Relaxed crystal structures

CaPbO3 (R3c), relaxed in HSE06:
{"group": "R3c", "cell": {"a": 5.744, "c": 14.702}, "sites": [["Ca", "6a", 0, 0, 0.292], ["Pb", "6a", 0, 0, 0.0122], ["O", "18b", 0.0642, 0.357, 0.0784]]}

Pb2HfO6 (Pbcn), relaxed in HSE06:
{"group": "Pbcn", "cell": {"a": 14.852, "b": 5.9, "c": 5.377}, "sites": [["Hf", "4c", 0, 0.1678, 0.25], ["Pb", "8d", 0.3346, 0.1756, 0.2475], ["O", "8d", 0.0896, 0.3863, 0.4111], ["O", "8d", 0.428, 0.3949, 0.4255], ["O", "8d", 0.7549, 0.4035, 0.4314]]}

PbO2 (Pbcn), relaxed in HSE06:
{"group": "Pbcn", "cell": {"a": 4.989, "b": 5.958, "c": 5.45}, "sites": [["Pb", "4c", 0, 0.1745, 0.25], ["O", "8d", 0.2301, 0.1013, 0.9247]]}

Pb3HfO8 (P2), relaxed in HSE06:
{"group": "P2", "cell": {"a": 4.979, "b": 5.903, "c": 5.379, "beta": 89.82}, "sites": [["Hf", "1a", 0, 0.1745, 0], ["Pb", "1b", 0, 0.8184, 0.5], ["Pb", "1c", 0.5, 0.671, 0], ["Pb", "1d", 0.5, 0.3141, 0.5], ["O", "2e", 0.2685, 0.384, 0.1688], ["O", "2e", 0.2238, 0.0976, 0.6835], ["O", "2e", 0.2697, 0.5926, 0.6747], ["O", "2e", 0.2234, 0.8961, 0.1698]]}

Pb3ZrO8 (P2), relaxed in HSE06:
{"group": "P2", "cell": {"a": 5.001, "b": 5.896, "c": 5.376, "beta": 89.54}, "sites": [["Zr", "1a", 0, 0.176, 0], ["Pb", "1b", 0, 0.8127, 0.5], ["Pb", "1c", 0.5, 0.6696, 0], ["Pb", "1d", 0.5, 0.3095, 0.5], ["O", "2e", 0.2704, 0.3812, 0.1703], ["O", "2e", 0.2239, 0.0925, 0.6831], ["O", "2e", 0.2682, 0.5872, 0.6767], ["O", "2e", 0.2234, 0.8925, 0.1707]]}

Pb3ZrO8 (C2/c), relaxed in HSE06:
{"group": "C2/c", "cell": {"a": 9.956, "b": 11.818, "c": 5.393, "beta": 89.89}, "sites": [["Zr", "4e", 0, 0.0869, 0.25], ["Pb", "4e", 0, 0.5875, 0.25], ["Pb", "8f", 0.2534, 0.338, 0.2505], ["O", "8f", 0.1374, 0.1932, 0.4145], ["O", "8f", 0.1317, 0.7014, 0.4301], ["O", "8f", 0.1083, 0.9489, 0.4269], ["O", "8f", 0.1168, 0.4501, 0.4248]]}

Pb3ZrO8 (P2/c), relaxed in HSE06:
{"group": "P2/c", "cell": {"a": 9.947, "b": 5.915, "c": 5.398, "beta": 89.99}, "sites": [["Zr", "2e", 0, 0.1695, 0.25], ["Pb", "4g", 0.2474, 0.6753, 0.2493], ["Pb", "2f", 0.5, 0.1772, 0.25], ["O", "4g", 0.1343, 0.3866, 0.4141], ["O", "4g", 0.108, 0.8946, 0.4258], ["O", "4g", 0.6351, 0.4015, 0.4283], ["O", "4g", 0.6173, 0.9018, 0.4261]]}

Pb3HfO8 (P2/c), relaxed in HSE06:
{"group": "P2/n", "cell": {"a": 9.953, "b": 5.901, "c": 5.382, "beta": 89.78}, "sites": [["Hf", "2e", 0.75, 0.1814, 0.75], ["Pb", "2f", 0.75, 0.8249, 0.25], ["Pb", "4g", 0.0001, 0.6785, 0.7517], ["O", "4g", 0.8864, 0.3886, 0.9171], ["O", "4g", 0.8617, 0.104, 0.4336], ["O", "4g", 0.8825, 0.5964, 0.4275], ["O", "4g", 0.8618, 0.9031, 0.9193]]}

Pb3HfO8 (C2/c), relaxed in HSE06:
{"group": "C2/c", "cell": {"a": 9.928, "b": 11.82, "c": 5.391, "beta": 90.09}, "sites": [["Hf", "4e", 0, 0.0854, 0.25], ["Pb", "4e", 0, 0.587, 0.25], ["Pb", "8f", 0.2536, 0.3377, 0.251], ["O", "8f", 0.1367, 0.1928, 0.4132], ["O", "8f", 0.132, 0.7011, 0.4292], ["O", "8f", 0.108, 0.9489, 0.4272], ["O", "8f", 0.117, 0.4499, 0.4248]]}

Pb3HfO8 (Cmmm), relaxed in HSE06:
{"group": "Cmmm", "cell": {"a": 6.969, "b": 6.964, "c": 6.679}, "sites": [["Hf", "2a", 0, 0, 0], ["Pb", "2d", 0, 0, 0.5], ["Pb", "4l", 0, 0.5, 0.2472], ["O", "4g", 0.3005, 0, 0], ["O", "4h", 0.3063, 0, 0.5], ["O", "8n", 0, 0.1909, 0.2421]]}
